Relaxed structures from a DFT study of the aqueous cleavage of the Si-Si bond of Si(SiH3)F2-SiH3 (a cluster model of silicon) by HF; 3 further explicit waters

They can include metastable forms and fragments. Learned potentials proposed many of the starting structures.

The reactants' complex (3 F, 13 H, 3 O and 3 Si atoms, singlet), relaxed in B3LYP-D4 in a continuum of water:
22
pbc="F F F"
F 0.764 0.499 3.227
Si 0.157 -0.335 1.951
F -0.37 -1.689 2.713
Si 1.992 -0.96 0.62
Si -1.75 0.841 1.234
F 1.07 2.019 0.653
O -0.956 -1.883 -0.376
O -0.487 -0.202 -2.54
O 0.679 2.067 -1.732
H 3.227 -0.338 1.165
H 2.147 -2.439 0.674
H 1.821 -0.552 -0.791
H -1.696 1.164 -0.208
H -2.956 0.009 1.493
H -1.868 2.098 2.017
H -1.344 -0.019 -2.956
H -0.691 -0.805 -1.787
H -1.893 -2.104 -0.246
H 1.517 2.121 -2.219
H 0.245 1.216 -2.032
H 0.92 2.039 -0.356
H -0.527 -2.745 -0.503

The products' complex (3 F, 13 H, 3 O and 3 Si atoms, singlet), relaxed in B3LYP-D4 in a continuum of water:
22
pbc="F F F"
F -1.409 3.179 -0.903
Si -0.464 1.944 -0.367
F 0.937 2.929 -0.554
Si 0.018 1.736 1.92
Si 2.006 -1.593 0.742
F -1.883 0.952 -0.236
O -0.46 -1.514 -1.986
O 0.089 0.91 -1.594
O -2.122 -1.73 -0.127
H 1.428 1.3 2.122
H -0.12 3.067 2.578
H -0.86 0.782 2.649
H 2.14 -2.906 0.064
H 2.503 -0.521 -0.153
H 2.803 -1.602 1.994
H -2.148 -0.76 0.036
H -0.231 -0.5 -1.876
H -0.886 -1.641 -2.852
H -1.168 -1.718 -1.232
H 0.957 1.15 -1.956
H 0.581 -1.35 1.067
H -1.711 -2.114 0.665

An intermediate (3 F, 13 H, 3 O and 3 Si atoms, singlet), relaxed in B3LYP-D4 in a continuum of water:
22
pbc="F F F"
F 1.637 2.623 -0.961
Si 0.336 1.518 -0.77
F 1.178 0.356 -1.624
Si 0.512 1.383 1.572
Si -1.22 2.792 -1.989
F -1.03 0.267 -0.627
O 1.732 -2.266 -0.853
O -0.692 -2.18 -0.048
O -0.822 -2.45 2.502
H -0.797 1.698 2.209
H 1.53 2.302 2.152
H 0.872 -0.005 1.981
H -2.407 3.094 -1.14
H -1.709 2.024 -3.169
H -0.682 4.089 -2.484
H -0.893 -1.212 -0.259
H 1.902 -2.865 -1.598
H 1.751 -1.365 -1.233
H 0.281 -2.319 -0.354
H -0.73 -2.297 0.971
H -0.184 -1.85 2.923
H -0.566 -3.339 2.8
